Relaxed surfaces of TlCuTiS3 (Cmcm)

Miller indices refer to the conventional cell with roughly a = 3.6 Å, b = 14.2 Å, c = 9.4 Å. A slab's termination, or an adsorbate's site, needn't be the most stable one. Unless it was free, the lattice is the bulk crystal's, which may come from another functional.

A (010) slab (4 Cu, 12 S, 4 Ti and 4 Tl atoms), relaxed in r2SCAN with the first 8 atoms held:
24
Lattice="3.5741 0 0 0 9.485 0 0 0 29.098" pbc="T T F"
S 0 2.371 11.837
S 1.787 5.16 12.656
S 1.787 9.068 12.656
Tl 1.787 2.371 14.456
Tl 0 7.114 14.642
S 0 0.417 16.442
S 0 4.325 16.442
S 1.787 7.114 17.261
Tl 0 2.371 7.784
S 1.787 0.399 9.329
S 1.787 4.343 9.329
S 0 7.114 10.141
Cu 1.787 2.371 10.42
Ti 0 4.798 11.008
Ti 0 9.429 11.008
Cu 1.787 7.114 11.542
Cu 0 2.371 17.556
Ti 1.787 0.056 18.09
Ti 1.787 4.687 18.09
Cu 0 7.114 18.678
S 1.787 2.371 18.957
S 0 5.142 19.769
S 0 9.086 19.769
Tl 1.787 7.114 21.314

A (152) slab (12 Cu, 36 S, 12 Ti and 12 Tl atoms), relaxed in r2SCAN with the first 32 atoms held:
72
Lattice="11.4167 0 0 5.5946 10.4768 0 0 0 28.7839" pbc="T T F"
S 5.457 6.051 11.718
Tl 6.578 2.928 11.809
Cu 4.776 8.184 11.772
S 13.918 8.179 11.782
Tl 8.092 7.632 12.947
Cu 9.894 2.377 12.984
S 12.168 2.381 12.974
S 9.212 4.51 13.038
S 6.415 0.027 13.392
Ti 11.644 4.808 13.385
S 5.457 9.589 13.377
Ti 14.442 10.046 13.385
S 14.077 5.106 13.732
Tl 3.78 1.983 13.823
S 11.121 7.234 13.796
Cu 13.395 7.239 13.786
Cu 7.096 1.432 14.998
S 9.37 1.437 14.988
Tl 5.294 6.687 14.961
S 6.415 3.565 15.052
Ti 8.847 3.863 15.399
S 14.077 8.644 15.391
Ti 11.644 9.101 15.399
S 9.212 9.559 15.407
S 11.279 4.161 15.746
Tl 0.983 1.038 15.837
S 8.324 6.289 15.81
Cu 10.598 6.294 15.8
Cu 4.299 0.487 17.012
S 6.573 0.492 17.002
Tl 13.914 5.743 16.975
S 3.617 2.62 17.066
Tl 12.989 4.184 7.364
S 3.558 2.095 7.618
Cu 4.233 3.847 8.89
S 3.535 6.066 8.941
S 6.494 3.963 9.011
S 7.882 7.051 8.952
S 11.839 2.028 9.393
Ti 5.857 6.063 9.442
Tl 9.336 4.551 9.502
Ti 2.662 1.666 9.627
S 4.981 9.24 9.724
Cu 7.126 8.841 9.914
S 3.468 3.267 11.035
Cu 12.57 3.422 11.006
S 12.022 5.548 11.005
Tl 11.061 8.572 10.964
S 8.203 10.349 11.108
Ti 11.448 0.314 11.239
S 9.128 0.979 11.429
Ti 14.366 5.869 11.408
Ti 6.126 2.802 17.376
S 11.364 7.692 17.355
Ti 9.043 8.356 17.545
S 5.606 5.404 17.749
S 6.466 8.799 17.676
Tl 9.43 0.098 17.819
S 8.469 3.122 17.779
Cu 7.921 5.249 17.777
Cu 7.543 10.306 18.87
S 9.688 9.907 19.06
Ti 6.413 7.005 19.157
Ti 3.217 2.607 19.342
Tl 11.155 4.12 19.282
S 8.652 6.642 19.391
S 1.193 1.62 19.832
S 5.54 2.604 19.843
S 2.58 4.708 19.773
Cu 4.841 4.823 19.894
S 5.517 6.576 21.166
Tl 7.503 4.487 21.42

A (041) slab (8 Cu, 24 S, 8 Ti and 8 Tl atoms), relaxed in r2SCAN with the first 25 atoms held:
48
Lattice="3.5741 0 0 1.7871 20.2574 0 0 0 30.1637" pbc="T T F"
Cu 1.787 15.89 11.725
Tl 3.574 5.928 12.168
S 1.787 19.283 12.831
S 3.574 16.384 13.042
S 3.574 11.353 13.131
Ti 3.574 13.868 13.086
S 1.787 8.454 13.341
Tl 1.787 1.551 14.005
Cu 1.787 11.846 14.448
S 1.787 4.794 14.712
Ti 3.574 9.427 14.75
S 1.787 14.06 14.788
Cu 1.787 7.008 15.052
Tl 1.787 17.303 15.495
S 1.787 10.4 16.159
Ti 3.574 4.986 16.414
S 3.574 7.502 16.369
S 3.574 2.471 16.458
S 3.574 19.829 16.669
Tl 3.574 12.927 17.332
Cu 1.787 2.964 17.775
S 3.574 16.169 18.04
Ti 3.574 0.545 18.078
S 1.787 5.178 18.115
Cu 3.574 18.383 18.38
Tl 1.787 19.375 7.808
S 3.574 2.456 8.103
Cu 3.574 4.6 8.547
S 1.787 5.331 9.557
Ti 1.787 2.94 9.687
S 1.787 0.068 9.864
S 1.787 17.36 10.03
Tl 1.787 10.741 10.91
Cu 3.574 0.587 11.233
Ti 3.574 18.415 11.344
S 3.574 2.839 11.438
S 1.787 13.674 11.4
Tl 1.787 8.465 18.798
S 1.787 1.485 19.474
S 1.787 13.831 19.717
S 1.787 18.835 19.743
Ti 1.787 16.387 19.765
S 3.574 10.718 19.965
Ti 1.787 11.997 21.076
Cu 3.574 14.224 21.16
S 3.574 16.443 21.43
Tl 3.574 19.758 21.831
S 3.574 12.521 22.621

A (021) slab (4 Cu, 12 S, 4 Ti and 4 Tl atoms), relaxed in r2SCAN with the first 9 atoms held:
24
Lattice="3.5741 0 0 1.7871 11.8519 0 0 0 26.1844" pbc="T T F"
S 1.787 3.397 10.989
Cu 1.787 6.964 11.099
Ti 3.574 4.727 12.068
Cu 1.787 2.49 13.037
S 1.787 6.057 13.147
S 1.787 0.27 13.333
Tl 3.574 8.811 13.564
S 3.574 3.333 14.163
Ti 3.574 0.931 14.912
Cu 1.787 10.096 7.49
S 1.787 7.908 7.632
Tl 1.787 4.791 8.153
S 3.574 11.063 8.27
Ti 3.574 8.799 9.047
S 3.574 6.09 9.997
Tl 3.574 0.458 10.675
S 1.787 9.203 10.742
S 1.787 10.315 15.575
Tl 1.787 4.957 16.236
S 1.787 1.439 16.48
S 3.574 7.403 16.673
Cu 3.574 11.096 16.851
Ti 1.787 8.943 17.397
S 3.574 9.872 18.729
